Relaxed crystal structures

Ca4Ni2CuC5 (C2/m), relaxed in r2SCAN:
{"group": "C2/m", "cell": {"a": 11.11, "b": 3.821, "c": 9.702, "beta": 113.03}, "sites": [["Ca", "4i", 0.1011, 0, 0.3989], ["Ca", "4i", 0.2532, 0, 0.835], ["Ni", "4i", 0.4575, 0, 0.1623], ["Cu", "2a", 0, 0, 0], ["C", "2b", 0, 0.5, 0], ["C", "4i", 0.3259, 0, 0.3876], ["C", "4i", 0.3966, 0, 0.3086]]}

Hf5TaC6 (C2/m), relaxed in r2SCAN:
{"group": "C2/m", "cell": {"a": 5.642, "b": 9.77, "c": 5.64, "beta": 109.48}, "sites": [["Hf", "2a", 0, 0, 0], ["Hf", "4g", 0, 0.333, 0], ["Hf", "4h", 0, 0.1665, 0.5], ["Ta", "2d", 0, 0.5, 0.5], ["C", "4i", 0.2545, 0, 0.7464], ["C", "8j", 0.2459, 0.3361, 0.7461]]}

Ti8C7N (Fm-3m), relaxed in r2SCAN:
{"group": "Fm-3m", "cell": {"a": 8.63}, "sites": [["Ti", "8c", 0.25, 0.25, 0.25], ["Ti", "24e", 0.2501, 0, 0], ["N", "4a", 0, 0, 0], ["C", "4b", 0.5, 0.5, 0.5], ["C", "24d", 0, 0.25, 0.25]]}

Zr4SiC2 (Cmcm), relaxed in r2SCAN:
{"group": "Cmcm", "cell": {"a": 3.446, "b": 11.239, "c": 11.703}, "sites": [["Zr", "4a", 0, 0, 0], ["Zr", "4c", 0, 0.4285, 0.25], ["Zr", "8f", 0, 0.2646, 0.6089], ["Si", "4c", 0, 0.108, 0.25], ["C", "8f", 0, 0.3636, 0.0612]]}

Zr4SiC2 (P63/mmc), relaxed in r2SCAN:
{"group": "P6_3/mmc", "cell": {"a": 3.325, "c": 24.423}, "sites": [["Zr", "4f", "1/3", "2/3", 0.0586], ["Zr", "4e", 0, 0, 0.1632], ["Si", "2c", "1/3", "2/3", 0.25], ["C", "4f", "2/3", "1/3", 0.111]]}
